Relaxed structures from a DFT study of an adlayer of NH2 on Ni-terminated δ-Ni2Si(100) (axes b < a < c)

They can include metastable forms and reference structures, such as a clean host or a free molecule. Learned potentials proposed many of the starting structures, and made any amorphous part.

A slab (H24N12Ni48Si24), relaxed in rev-vdW-DF2 with the first 32 atoms held:
108
Lattice="10.2355 0 0 -0.551 10.2207 0 0 0 22.5" pbc="T T F"
Ni 0.311 1.679 6
Ni 7.85 4.234 6
Ni 5.154 6.789 6
Ni 2.457 9.344 6
Ni 4.737 0.949 6.646
Ni 2.041 3.504 6.646
Ni 9.58 6.059 6.646
Ni 6.883 8.614 6.646
Si 9.008 0.055 6.872
Si 6.311 2.61 6.872
Si 3.615 5.165 6.872
Si 0.918 7.72 6.872
Si 2.542 1.332 7.232
Si -0.155 3.887 7.232
Si 7.384 6.443 7.232
Si 4.687 8.998 7.232
Ni 8.507 2.226 7.459
Ni 5.81 4.782 7.459
Ni 3.114 7.337 7.459
Ni 0.417 9.892 7.459
Ni 6.777 0.401 8.104
Ni 4.081 2.956 8.104
Ni 1.384 5.511 8.104
Ni 8.923 8.067 8.104
Ni 0.762 2.154 8.508
Ni 8.3 4.709 8.508
Ni 5.604 7.264 8.508
Ni 2.907 9.819 8.508
Ni 9.268 0.329 9.154
Ni 6.571 2.884 9.154
Ni 3.874 5.439 9.154
Ni 1.178 7.994 9.154
Si 9.818 6.317 9.25
Si 5.004 1.191 9.332
Si 2.305 3.774 9.334
Si 7.108 8.889 9.462
Si 0.629 10.172 9.685
Si 8.78 2.463 9.761
Si 6.041 5.047 9.757
Si 3.385 7.618 9.75
Ni 2.808 1.605 9.915
Ni 0.105 4.134 9.908
Ni 7.635 6.732 9.968
Ni 4.915 9.234 10.037
Ni 7.269 0.746 10.613
Ni 4.466 3.472 10.616
Ni 1.893 5.886 10.599
Ni 9.279 8.648 10.64
Ni 7.9 4.349 10.949
Ni 2.346 9.55 10.961
Ni 0.455 1.607 11.078
Ni 5.236 6.764 11.055
Ni 9.606 6.042 11.472
Ni 4.805 0.896 11.564
Ni 2.102 3.561 11.631
Si 6.322 2.591 11.737
Si 0.902 7.71 11.689
Ni 6.77 8.58 11.859
Ni 3.086 7.45 12.018
Ni 8.52 2.243 12.077
Si -0.044 3.963 12.233
Si 2.747 1.517 12.257
Ni 5.84 4.751 12.331
Si 3.596 5.211 12.291
Si 7.415 6.373 12.331
Si 8.932 0.01 12.386
Ni 0.392 9.738 12.713
Ni 9.097 7.965 13.011
Ni 6.754 0.667 13.085
Ni 1.25 5.691 13.096
H 3.182 9.492 13.146
Ni 4.394 2.927 13.203
N 3.558 8.6 13.522
N 9.257 3.255 13.638
N 1.832 0.907 13.703
Si 5.333 8.8 13.729
N 3.025 5.469 14.027
N 8.132 6.595 13.977
H 1.182 1.61 14.067
H 8.652 3.949 14.092
N 5.792 4.055 14.106
N 8.473 0.344 14.163
N 0.058 8.711 14.334
H 9.839 2.82 14.364
H 8.955 6.036 14.391
H 3.078 8.418 14.414
H 2.414 0.581 14.486
H 6.579 3.497 14.453
H 3.381 6.28 14.542
H 8.808 1.179 14.644
H 2.998 4.642 14.636
N 5.747 0.121 14.709
H 7.554 7.036 14.706
H 0.796 8.083 14.665
H 4.876 0.683 14.821
N 0.295 5.557 14.811
H 5.677 6.681 14.812
H 7.851 9.769 14.807
H 5.39 4.577 14.892
N 3.817 2.323 14.96
N 5.701 7.675 15.049
H -0.264 9.285 15.121
H 2.837 2.492 15.212
H 0.548 4.651 15.23
H 6.365 0.294 15.503
H 0.711 6.236 15.465
H 4.366 2.809 15.681
H 5.209 7.845 15.928

A slab (H24N12Ni48Si24), relaxed in rev-vdW-DF2 with the first 32 atoms held:
108
Lattice="10.2355 0 0 -0.551 10.2207 0 0 0 22.5" pbc="T T F"
Ni 0.311 1.679 6
Ni 7.85 4.234 6
Ni 5.154 6.789 6
Ni 2.457 9.344 6
Ni 4.737 0.949 6.646
Ni 2.041 3.504 6.646
Ni 9.58 6.059 6.646
Ni 6.883 8.614 6.646
Si 9.008 0.055 6.872
Si 6.311 2.61 6.872
Si 3.615 5.165 6.872
Si 0.918 7.72 6.872
Si 2.542 1.332 7.232
Si -0.155 3.887 7.232
Si 7.384 6.443 7.232
Si 4.687 8.998 7.232
Ni 8.507 2.226 7.459
Ni 5.81 4.782 7.459
Ni 3.114 7.337 7.459
Ni 0.417 9.892 7.459
Ni 6.777 0.401 8.104
Ni 4.081 2.956 8.104
Ni 1.384 5.511 8.104
Ni 8.923 8.067 8.104
Ni 0.762 2.154 8.508
Ni 8.3 4.709 8.508
Ni 5.604 7.264 8.508
Ni 2.907 9.819 8.508
Ni 9.268 0.329 9.154
Ni 6.571 2.884 9.154
Ni 3.874 5.439 9.154
Ni 1.178 7.994 9.154
Si 4.989 1.186 9.315
Si 9.83 6.31 9.268
Si 7.119 8.879 9.344
Si 2.278 3.784 9.412
Si 0.639 10.169 9.708
Si 8.787 2.482 9.755
Si 5.995 5.039 9.776
Si 3.406 7.614 9.753
Ni 2.804 1.637 9.943
Ni 0.07 4.132 9.925
Ni 7.637 6.712 9.926
Ni 4.934 9.23 10.032
Ni 7.293 0.732 10.594
Ni 1.89 5.899 10.577
Ni 9.309 8.608 10.576
Ni 4.351 3.499 10.756
Ni 7.838 4.365 10.91
Ni 2.424 9.535 10.915
Ni 0.418 1.613 11.038
Ni 5.304 6.793 11.207
Ni 4.765 0.909 11.526
Ni 9.657 5.98 11.466
Si 6.369 2.58 11.611
Ni 6.966 8.588 11.638
Ni 1.781 3.583 11.746
Si 0.935 7.732 11.662
Ni 8.551 2.259 12.035
Ni 3.137 7.468 12.044
Si 2.531 1.443 12.245
Si 3.58 5.179 12.222
Si 8.984 0.017 12.305
Si 7.48 6.362 12.259
Ni 5.833 4.659 12.437
Ni 0.455 9.88 12.441
Ni 6.637 0.367 13.039
Ni 1.372 5.815 13.029
Ni 9.324 7.91 13.007
Si 5.126 8.479 13.072
H 8.315 4.202 13.277
H 2.798 9.474 13.325
Ni 5.156 2.445 13.501
N 8.905 3.421 13.607
N 3.414 8.71 13.626
Si 0.434 3.757 13.663
N 3.249 1.777 13.89
N 8.394 0.148 14.05
N 3.136 5.372 14
N 8.024 6.758 13.98
N 0.23 9.062 14.198
N 5.816 4.113 14.311
H 3.322 0.914 14.444
H 2.663 2.405 14.463
H 8.55 3.086 14.512
H 8.243 5.926 14.538
H 3.618 6.122 14.506
H 7.296 7.292 14.496
H 3.11 8.294 14.511
N 5.804 1.035 14.619
H 8.693 0.953 14.609
H 3.067 4.534 14.587
H 0.996 8.53 14.621
H 7.776 9.529 14.632
N 0.437 5.295 14.706
H 5.544 6.66 14.672
N 5.562 7.684 14.655
H 0.863 1.675 14.812
H 6.699 4.008 14.823
H 9.878 5.913 14.854
H -0.269 9.554 14.944
N 0.882 2.679 15.017
H 5.145 4.517 14.97
H 5.064 0.485 15.068
H 6.484 1.271 15.353
H 1.094 5.375 15.483
H 5.096 8.059 15.484
H 0.392 2.868 15.895

A slab (H24N12Ni48Si24), relaxed in rev-vdW-DF2 with the first 32 atoms held:
108
Lattice="10.2355 0 0 -0.551 10.2207 0 0 0 22.5" pbc="T T F"
Ni 0.311 1.679 6
Ni 7.85 4.234 6
Ni 5.154 6.789 6
Ni 2.457 9.344 6
Ni 4.737 0.949 6.646
Ni 2.041 3.504 6.646
Ni 9.58 6.059 6.646
Ni 6.883 8.614 6.646
Si 9.008 0.055 6.872
Si 6.311 2.61 6.872
Si 3.615 5.165 6.872
Si 0.918 7.72 6.872
Si 2.542 1.332 7.232
Si -0.155 3.887 7.232
Si 7.384 6.443 7.232
Si 4.687 8.998 7.232
Ni 8.507 2.226 7.459
Ni 5.81 4.782 7.459
Ni 3.114 7.337 7.459
Ni 0.417 9.892 7.459
Ni 6.777 0.401 8.104
Ni 4.081 2.956 8.104
Ni 1.384 5.511 8.104
Ni 8.923 8.067 8.104
Ni 0.762 2.154 8.508
Ni 8.3 4.709 8.508
Ni 5.604 7.264 8.508
Ni 2.907 9.819 8.508
Ni 9.268 0.329 9.154
Ni 6.571 2.884 9.154
Ni 3.874 5.439 9.154
Ni 1.178 7.994 9.154
Si 4.975 1.208 9.252
Si 9.847 6.301 9.337
Si 7.147 8.882 9.325
Si 2.266 3.777 9.462
Si 8.779 2.509 9.748
Si 6.02 5.062 9.692
Si 3.385 7.571 9.765
Si 0.65 10.157 9.754
Ni 7.652 6.715 9.921
Ni 4.946 9.243 9.901
Ni 2.792 1.619 9.97
Ni 0.074 4.124 10.036
Ni 7.283 0.774 10.592
Ni 4.432 3.534 10.633
Ni 1.877 5.854 10.615
Ni 9.307 8.588 10.622
Ni 7.744 4.44 10.959
Ni 2.507 9.452 10.95
Ni 0.39 1.649 11.054
Ni 5.297 6.728 11.076
Ni 4.763 0.923 11.474
Ni 9.654 6 11.571
Ni 6.943 8.665 11.614
Si 6.288 2.599 11.683
Si 0.928 7.7 11.734
Ni 1.923 3.464 11.859
Ni 8.471 2.339 12.013
Ni 3.124 7.346 12.087
Si 4.795 9.061 12.228
Si 8.992 0.11 12.274
Si 2.576 1.26 12.334
Si 7.611 6.63 12.271
Ni 0.449 9.863 12.333
Si 3.523 5.113 12.404
Ni 5.766 4.641 12.678
Ni 4.239 2.857 13.003
Ni 6.649 0.567 13.083
H 8.559 4.364 13.149
Ni 1.355 5.77 13.091
Ni 9.258 8.018 13.212
N 8.947 3.477 13.524
N 3.881 8.353 13.646
Si 0.488 3.678 13.719
N 6.662 6.016 13.7
N 8.405 0.307 13.997
N 3.293 1.479 13.981
H 6.051 6.732 14.105
N 0.448 9.135 14.094
H 3.3 9.057 14.115
N 3.068 5.447 14.184
N 5.467 3.596 14.306
H 4.118 0.92 14.388
H 8.471 3.273 14.413
H 4.479 7.918 14.359
H 1.26 8.595 14.408
H 8.738 1.112 14.535
H 7.173 5.557 14.462
H 6.193 2.948 14.624
H 7.874 9.653 14.575
H 2.716 1.914 14.714
N 0.333 5.224 14.716
H 3.407 6.284 14.661
N 5.703 0.446 14.802
H 0.832 1.568 14.802
H 2.999 4.653 14.829
H 9.697 5.764 14.776
H 0.044 9.624 14.899
N 0.858 2.562 15.045
N 8.486 7.879 14.977
H 5.143 4.154 15.104
H 5.459 9.779 15.223
H 7.793 7.196 15.286
H 6.108 1.146 15.442
H 0.929 5.431 15.518
H 9.191 7.931 15.72
H 0.347 2.724 15.916

A slab (H28N14Ni48Si24), relaxed in rev-vdW-DF2 with the first 32 atoms held:
114
Lattice="10.2355 0 0 -0.551 10.2207 0 0 0 22.5" pbc="T T F"
Ni 0.311 1.679 6
Ni 7.85 4.234 6
Ni 5.154 6.789 6
Ni 2.457 9.344 6
Ni 4.737 0.949 6.646
Ni 2.041 3.504 6.646
Ni 9.58 6.059 6.646
Ni 6.883 8.614 6.646
Si 9.008 0.055 6.872
Si 6.311 2.61 6.872
Si 3.615 5.165 6.872
Si 0.918 7.72 6.872
Si 2.542 1.332 7.232
Si -0.155 3.887 7.232
Si 7.384 6.443 7.232
Si 4.687 8.998 7.232
Ni 8.507 2.226 7.459
Ni 5.81 4.782 7.459
Ni 3.114 7.337 7.459
Ni 0.417 9.892 7.459
Ni 6.777 0.401 8.104
Ni 4.081 2.956 8.104
Ni 1.384 5.511 8.104
Ni 8.923 8.067 8.104
Ni 0.762 2.154 8.508
Ni 8.3 4.709 8.508
Ni 5.604 7.264 8.508
Ni 2.907 9.819 8.508
Ni 9.268 0.329 9.154
Ni 6.571 2.884 9.154
Ni 3.874 5.439 9.154
Ni 1.178 7.994 9.154
Si 4.997 1.197 9.294
Si 9.839 6.307 9.294
Si 2.279 3.788 9.414
Si 7.122 8.899 9.415
Si 8.791 2.505 9.738
Si 3.398 7.616 9.737
Si 6.014 5.023 9.752
Si 0.621 10.134 9.752
Ni 2.814 1.629 9.904
Ni 7.656 6.739 9.905
Ni 0.086 4.141 9.966
Ni 4.928 9.252 9.966
Ni 7.269 0.78 10.596
Ni 1.876 5.891 10.595
Ni 4.394 3.491 10.731
Ni 9.236 8.602 10.731
Ni 7.864 4.418 10.904
Ni 2.47 9.529 10.904
Ni 0.431 1.651 11.023
Ni 5.273 6.761 11.022
Ni 4.838 0.961 11.504
Ni 9.679 6.072 11.504
Si 6.33 2.615 11.773
Ni 1.904 3.563 11.765
Si 0.937 7.725 11.772
Ni 6.745 8.674 11.767
Ni 8.537 2.308 11.991
Ni 3.144 7.418 11.99
Si 2.591 1.393 12.164
Si 7.432 6.504 12.166
Si 8.996 0.058 12.257
Si 3.603 5.168 12.253
Ni 5.863 4.761 12.361
Ni 0.469 9.871 12.361
Ni 6.83 0.709 13.121
H 8.693 4.293 13.076
Ni 1.438 5.819 13.12
H 3.299 9.4 13.079
N 9.127 3.449 13.491
N 3.734 8.556 13.493
Si 0.665 3.613 13.684
Si 5.508 8.726 13.687
N 3.399 1.566 13.806
N 8.245 6.677 13.807
Ni 4.919 2.781 13.907
Ni 9.766 7.89 13.907
N 8.661 0.344 14.037
N 3.269 5.459 14.033
H 3.605 0.642 14.201
N 6.114 4.211 14.192
H 8.451 5.753 14.202
N 0.726 9.32 14.192
H 9.148 1.149 14.439
H 8.671 3.203 14.379
H 3.762 6.263 14.429
H 3.278 8.309 14.381
H 2.712 1.998 14.46
H 7.045 3.885 14.46
H 7.562 7.11 14.463
H 1.657 8.992 14.456
H 0.874 1.405 14.623
H 5.729 6.521 14.64
H 3.374 4.657 14.684
H 8.214 9.762 14.687
N 0.657 5.058 14.81
N 5.494 10.174 14.81
N 0.975 2.377 14.92
N 5.825 7.496 14.927
H 5.731 4.711 15.003
H 0.348 9.818 15.006
H 5.183 0.381 15.153
H -0.202 5.489 15.155
H 6.772 0.058 15.519
H 1.387 5.159 15.517
N 4.375 3.085 15.723
N 9.23 8.187 15.726
H 0.592 2.53 15.854
H 5.449 7.654 15.862
H 3.8 2.334 16.124
H 8.655 7.434 16.127
H 5.19 3.155 16.346
H -0.188 8.254 16.346

A slab (H28N14Ni48Si24), relaxed in rev-vdW-DF2 with the first 32 atoms held:
114
Lattice="10.2355 0 0 -0.551 10.2207 0 0 0 22.5" pbc="T T F"
Ni 0.311 1.679 6
Ni 7.85 4.234 6
Ni 5.154 6.789 6
Ni 2.457 9.344 6
Ni 4.737 0.949 6.646
Ni 2.041 3.504 6.646
Ni 9.58 6.059 6.646
Ni 6.883 8.614 6.646
Si 9.008 0.055 6.872
Si 6.311 2.61 6.872
Si 3.615 5.165 6.872
Si 0.918 7.72 6.872
Si 2.542 1.332 7.232
Si -0.155 3.887 7.232
Si 7.384 6.443 7.232
Si 4.687 8.998 7.232
Ni 8.507 2.226 7.459
Ni 5.81 4.782 7.459
Ni 3.114 7.337 7.459
Ni 0.417 9.892 7.459
Ni 6.777 0.401 8.104
Ni 4.081 2.956 8.104
Ni 1.384 5.511 8.104
Ni 8.923 8.067 8.104
Ni 0.762 2.154 8.508
Ni 8.3 4.709 8.508
Ni 5.604 7.264 8.508
Ni 2.907 9.819 8.508
Ni 9.268 0.329 9.154
Ni 6.571 2.884 9.154
Ni 3.874 5.439 9.154
Ni 1.178 7.994 9.154
Si 4.982 1.196 9.274
Si 9.839 6.303 9.311
Si 7.13 8.89 9.342
Si 2.267 3.78 9.447
Si 8.802 2.514 9.721
Si 6.025 5.041 9.692
Si 0.649 10.155 9.738
Si 3.403 7.615 9.751
Ni 7.65 6.741 9.921
Ni 2.809 1.632 9.962
Ni 0.078 4.146 10.034
Ni 4.94 9.245 9.956
Ni 7.281 0.774 10.548
Ni 1.88 5.876 10.615
Ni 4.428 3.491 10.704
Ni 9.289 8.613 10.68
Ni 7.795 4.428 10.928
Ni 2.493 9.538 10.911
Ni 0.452 1.635 11.043
Ni 5.261 6.663 11.092
Ni 4.838 0.934 11.484
Ni 9.621 6.121 11.538
Ni 6.852 8.585 11.638
Si 6.337 2.615 11.693
Si 0.921 7.735 11.744
Ni 1.958 3.493 11.826
Ni 8.549 2.324 11.961
Ni 3.126 7.455 12.003
Si 9.041 0.073 12.165
Si 3.604 5.16 12.184
Si 7.358 6.389 12.209
Si 2.746 1.414 12.359
Ni 0.531 9.895 12.372
Ni 5.817 4.608 12.575
Ni 6.816 0.618 12.988
H 8.81 4.333 12.953
Ni 1.373 5.879 13.11
H 3.291 9.423 13.142
N 9.138 3.477 13.444
Si 5.546 8.78 13.412
N 3.771 8.595 13.532
Si 0.679 3.52 13.704
N 8.596 0.247 13.935
N 3.245 5.662 13.88
N 8.067 6.502 13.906
Ni 9.591 7.717 13.951
N 0.661 9.079 14.144
N 3.357 1.46 14.175
H 8.308 5.564 14.241
H 3.821 6.441 14.205
H 8.593 3.341 14.305
H 1.56 8.628 14.329
H 3.699 0.528 14.435
H 8.95 1.09 14.394
N 5.889 4.228 14.53
H 7.336 6.858 14.546
H 3.391 8.361 14.457
H 0.578 1.302 14.557
N 6.065 1.45 14.575
H 3.244 4.909 14.646
H 8.146 9.663 14.579
Ni 4.684 2.78 14.659
H 2.514 1.647 14.754
N 0.729 4.978 14.792
N 0.787 2.227 14.943
H 6.83 4 14.88
H 6.903 1.831 15.037
N 5.913 8.2 15.038
H 0.452 9.652 14.972
H 5.595 5.053 15.071
H 5.759 0.72 15.232
H -0.133 5.355 15.191
H 1.485 5.013 15.485
H 6.821 8.43 15.469
N 8.928 8.182 15.696
H 0.239 2.388 15.793
N 3.467 3.766 15.774
H 5.189 8.136 15.754
H 2.747 3.14 16.148
H 8.661 7.329 16.206
H 9.666 8.594 16.283
H 4.019 4.085 16.579

A slab (H28N14Ni48Si24), relaxed in rev-vdW-DF2 with the first 32 atoms held:
114
Lattice="10.2355 0 0 -0.551 10.2207 0 0 0 22.5" pbc="T T F"
Ni 0.311 1.679 6
Ni 7.85 4.234 6
Ni 5.154 6.789 6
Ni 2.457 9.344 6
Ni 4.737 0.949 6.646
Ni 2.041 3.504 6.646
Ni 9.58 6.059 6.646
Ni 6.883 8.614 6.646
Si 9.008 0.055 6.872
Si 6.311 2.61 6.872
Si 3.615 5.165 6.872
Si 0.918 7.72 6.872
Si 2.542 1.332 7.232
Si -0.155 3.887 7.232
Si 7.384 6.443 7.232
Si 4.687 8.998 7.232
Ni 8.507 2.226 7.459
Ni 5.81 4.782 7.459
Ni 3.114 7.337 7.459
Ni 0.417 9.892 7.459
Ni 6.777 0.401 8.104
Ni 4.081 2.956 8.104
Ni 1.384 5.511 8.104
Ni 8.923 8.067 8.104
Ni 0.762 2.154 8.508
Ni 8.3 4.709 8.508
Ni 5.604 7.264 8.508
Ni 2.907 9.819 8.508
Ni 9.268 0.329 9.154
Ni 6.571 2.884 9.154
Ni 3.874 5.439 9.154
Ni 1.178 7.994 9.154
Si 4.998 1.197 9.293
Si 9.837 6.308 9.291
Si 2.28 3.789 9.421
Si 7.125 8.9 9.409
Si 8.789 2.51 9.734
Si 6.013 5.021 9.743
Si 3.397 7.613 9.741
Si 0.63 10.139 9.745
Ni 2.819 1.633 9.912
Ni 7.654 6.742 9.906
Ni 0.081 4.143 9.963
Ni 4.93 9.244 9.953
Ni 7.264 0.788 10.586
Ni 1.875 5.894 10.595
Ni 4.407 3.491 10.746
Ni 9.25 8.603 10.72
Ni 7.84 4.421 10.915
Ni 2.479 9.527 10.901
Ni 0.433 1.65 11.02
Ni 5.267 6.735 11.037
Ni 4.854 0.928 11.495
Ni 9.674 6.07 11.497
Ni 6.735 8.658 11.749
Si 6.317 2.599 11.828
Ni 1.877 3.575 11.768
Si 0.935 7.728 11.769
Ni 8.536 2.316 11.98
Ni 3.143 7.421 11.999
Si 9.019 0.059 12.208
Si 2.605 1.415 12.17
Si 3.592 5.165 12.245
Si 7.417 6.487 12.162
Ni 5.845 4.735 12.427
Ni 0.493 9.88 12.36
Ni 6.89 0.661 13.096
H 8.632 4.265 13.116
Ni 1.409 5.828 13.111
H 3.254 9.414 13.129
N 9.098 3.432 13.518
N 3.708 8.565 13.505
Si 0.634 3.64 13.693
Si 5.48 8.751 13.689
N 3.429 1.633 13.79
N 8.249 6.704 13.788
Ni 9.782 7.909 13.899
N 8.716 0.332 13.993
Ni 4.974 2.835 13.951
N 3.232 5.446 14.036
H 3.698 0.744 14.225
H 8.442 5.785 14.202
N 0.738 9.341 14.192
N 6.089 4.296 14.299
H 9.197 1.142 14.39
H 8.633 3.146 14.389
H 7.563 7.152 14.433
H 3.279 8.295 14.399
H 2.761 2.066 14.458
H 3.762 6.204 14.477
H 1.669 9.034 14.477
H 7.02 4.01 14.619
H 3.279 4.606 14.63
H 5.751 6.527 14.598
H 8.264 9.753 14.649
H 0.964 1.462 14.685
N 0.604 5.101 14.805
N 5.548 10.165 14.812
N 5.815 7.5 14.899
N 1.009 2.446 14.957
H 0.341 9.85 14.99
H 5.667 4.791 15.095
H -0.256 5.54 15.133
H 5.382 0.589 15.201
H 1.326 5.232 15.515
H 6.331 10.181 15.469
N 9.232 8.202 15.716
N 4.866 2.36 15.802
H 5.471 7.645 15.85
H 0.583 2.591 15.875
H 8.656 7.452 16.117
H 3.932 2.568 16.181
H -0.194 8.283 16.344
H 5.515 2.901 16.388

A slab (H28N14Ni48Si24), relaxed in rev-vdW-DF2 with the first 32 atoms held:
114
Lattice="10.2355 0 0 -0.551 10.2207 0 0 0 22.5" pbc="T T F"
Ni 0.311 1.679 6
Ni 7.85 4.234 6
Ni 5.154 6.789 6
Ni 2.457 9.344 6
Ni 4.737 0.949 6.646
Ni 2.041 3.504 6.646
Ni 9.58 6.059 6.646
Ni 6.883 8.614 6.646
Si 9.008 0.055 6.872
Si 6.311 2.61 6.872
Si 3.615 5.165 6.872
Si 0.918 7.72 6.872
Si 2.542 1.332 7.232
Si -0.155 3.887 7.232
Si 7.384 6.443 7.232
Si 4.687 8.998 7.232
Ni 8.507 2.226 7.459
Ni 5.81 4.782 7.459
Ni 3.114 7.337 7.459
Ni 0.417 9.892 7.459
Ni 6.777 0.401 8.104
Ni 4.081 2.956 8.104
Ni 1.384 5.511 8.104
Ni 8.923 8.067 8.104
Ni 0.762 2.154 8.508
Ni 8.3 4.709 8.508
Ni 5.604 7.264 8.508
Ni 2.907 9.819 8.508
Ni 9.268 0.329 9.154
Ni 6.571 2.884 9.154
Ni 3.874 5.439 9.154
Ni 1.178 7.994 9.154
Si 4.997 1.199 9.276
Si 9.843 6.301 9.307
Si 7.118 8.904 9.406
Si 2.282 3.787 9.462
Si 8.79 2.515 9.733
Si 6.026 5.036 9.709
Si 3.404 7.6 9.741
Si 0.622 10.142 9.74
Ni 2.819 1.634 9.912
Ni 7.654 6.743 9.91
Ni 0.091 4.136 10.012
Ni 4.917 9.257 9.967
Ni 7.245 0.81 10.576
Ni 1.907 5.853 10.621
Ni 4.456 3.541 10.737
Ni 9.244 8.586 10.679
Ni 7.814 4.426 10.926
Ni 2.459 9.499 10.89
Ni 0.437 1.649 11.038
Ni 5.269 6.702 11.041
Ni 4.806 0.977 11.476
Ni 9.671 6.068 11.514
Si 0.95 7.696 11.743
Ni 6.727 8.672 11.729
Si 6.306 2.633 11.898
Ni 1.983 3.519 11.861
Ni 8.529 2.325 11.977
Ni 3.159 7.394 11.991
Si 8.985 0.054 12.209
Si 2.53 1.283 12.167
Si 7.395 6.5 12.167
Ni 0.419 9.8 12.332
Si 3.631 5.141 12.374
Ni 5.872 4.736 12.533
H 8.703 4.322 13.05
H 3.347 9.393 13.004
Ni 6.846 0.675 13.052
Ni 1.435 5.845 13.136
Ni 4.359 2.747 13.268
N 9.104 3.471 13.484
N 3.761 8.559 13.462
Si 0.643 3.6 13.722
N 8.277 6.775 13.744
Si 5.513 8.796 13.728
N 3.148 1.343 13.848
Ni -0.418 7.905 13.885
N 8.641 0.317 13.997
N 3.256 5.616 14.102
H 3.547 0.483 14.224
H 8.414 5.877 14.217
N 0.765 9.305 14.163
H 8.572 3.256 14.337
H 9.066 1.147 14.414
N 6.259 5.036 14.394
H 3.819 6.403 14.438
H 7.609 7.278 14.369
H 3.291 8.347 14.351
H 1.713 8.999 14.379
H 2.503 1.757 14.549
N 5.973 0.118 14.746
H 0.658 1.417 14.746
H 7.088 4.514 14.711
H 3.423 4.818 14.749
H 8.188 9.741 14.654
N 0.641 5.065 14.809
H 5.479 4.577 14.89
H 6.017 6.64 14.861
H 5.137 0.665 14.954
N 0.882 2.38 15.005
N 5.908 7.693 15.002
H 0.423 9.821 14.982
H -0.227 5.481 15.147
N 4.452 3.15 15.191
H 6.653 0.237 15.499
H 1.37 5.201 15.51
H 5.364 2.857 15.566
N 9.312 8.155 15.717
H 3.765 2.625 15.75
H 0.466 2.608 15.909
H 5.744 7.967 15.969
H 8.708 7.416 16.099
H -0.102 8.182 16.333

A slab (H30N15Ni48Si24), relaxed in rev-vdW-DF2 with the first 32 atoms held:
117
Lattice="10.2355 0 0 -0.551 10.2207 0 0 0 22.5" pbc="T T F"
Ni 0.311 1.679 6
Ni 7.85 4.234 6
Ni 5.154 6.789 6
Ni 2.457 9.344 6
Ni 4.737 0.949 6.646
Ni 2.041 3.504 6.646
Ni 9.58 6.059 6.646
Ni 6.883 8.614 6.646
Si 9.008 0.055 6.872
Si 6.311 2.61 6.872
Si 3.615 5.165 6.872
Si 0.918 7.72 6.872
Si 2.542 1.332 7.232
Si -0.155 3.887 7.232
Si 7.384 6.443 7.232
Si 4.687 8.998 7.232
Ni 8.507 2.226 7.459
Ni 5.81 4.782 7.459
Ni 3.114 7.337 7.459
Ni 0.417 9.892 7.459
Ni 6.777 0.401 8.104
Ni 4.081 2.956 8.104
Ni 1.384 5.511 8.104
Ni 8.923 8.067 8.104
Ni 0.762 2.154 8.508
Ni 8.3 4.709 8.508
Ni 5.604 7.264 8.508
Ni 2.907 9.819 8.508
Ni 9.268 0.329 9.154
Ni 6.571 2.884 9.154
Ni 3.874 5.439 9.154
Ni 1.178 7.994 9.154
Si 2.28 3.784 9.347
Si 9.867 6.315 9.349
Si 5.008 1.214 9.43
Si 7.128 8.915 9.39
Si 8.748 2.501 9.742
Si 5.976 5.007 9.818
Si 3.369 7.555 9.802
Si 0.633 10.103 9.769
Ni 2.76 1.575 9.897
Ni 7.663 6.738 9.873
Ni 4.939 9.245 9.94
Ni 0.06 4.143 10.019
Ni 7.165 0.84 10.609
Ni 4.455 3.34 10.64
Ni 1.83 5.86 10.61
Ni 9.286 8.531 10.587
Ni 7.861 4.483 10.909
Ni 2.533 9.371 10.879
Ni 5.381 6.933 10.97
Ni 0.328 1.644 11.08
Ni 1.928 3.438 11.587
Ni 9.696 6.218 11.556
Ni 4.727 0.823 11.672
Ni 6.997 8.686 11.696
Ni 8.366 2.381 11.975
Ni 3.237 7.135 12.098
Ni 0.487 9.635 12.128
Si 2.522 1.316 12.175
Si 7.412 6.409 12.181
Si 9.19 0.114 12.303
Ni 5.688 4.751 12.287
Si 6.156 2.521 12.357
Si 3.397 4.938 12.4
Si 1.2 7.739 13.001
Ni 3.944 2.807 13.082
Si 0.305 3.368 13.095
Ni 1.168 5.483 13.08
Ni 7.195 0.515 13.244
Ni 9.105 8.024 13.218
Si 5.382 8.693 13.208
H 3.161 9.347 13.244
H 8.42 4.476 13.285
N 4.035 9.887 13.278
N 8.811 3.551 13.469
N 1.85 0.432 13.588
N 4.372 7.348 13.734
N 7.965 6.553 13.866
N 9.002 0.629 14.038
H 4.927 6.478 14.023
H 4.569 0.242 14.127
H 1.146 0.949 14.135
N 6.358 2.024 14.137
N 2.809 5.045 14.151
N 5.718 5.006 14.247
H 1.868 10.07 14.211
H 8.778 5.984 14.324
H 9.473 1.468 14.377
H 8.557 3.272 14.419
H 3.825 7.702 14.531
H 5.459 1.898 14.636
H 6.663 4.893 14.624
H 7.292 6.868 14.572
H 6.975 2.578 14.732
N 0.691 2.676 14.695
H 2.732 4.163 14.672
H 5.142 4.301 14.713
H 3.237 5.752 14.749
N 1.81 8.148 14.705
N 6.181 9.278 14.691
H 8.494 10.1 14.741
N 0.069 5.596 14.765
H 1.698 2.618 14.943
N 3.609 2.365 14.984
H 7.105 8.936 15.015
N 9.049 8.507 15.146
H 0.3 6.505 15.177
H 2.137 7.308 15.189
H 3.276 1.464 15.34
H 1.046 8.498 15.287
H 0.5 4.92 15.403
H 0.166 3.053 15.485
H 5.636 9.653 15.47
H -0.483 9.13 15.562
H 4.07 2.83 15.776
H 9.024 7.684 15.761
